Relaxed crystal structures

Au2In2TeSe3 (C2), relaxed in r2SCAN+rVV10:
{"group": "C2", "cell": {"a": 12.758, "b": 6.253, "c": 6.242, "beta": 117.09}, "sites": [["Au", "4c", 0.1239, 0, 0.7103], ["In", "4c", 0.1394, 0.4733, 0.3503], ["Te", "2a", 0, 0.1854, 0], ["Se", "2b", 0, 0.6877, 0.5], ["Se", "4c", 0.2655, 0.29, 0.7726]]}
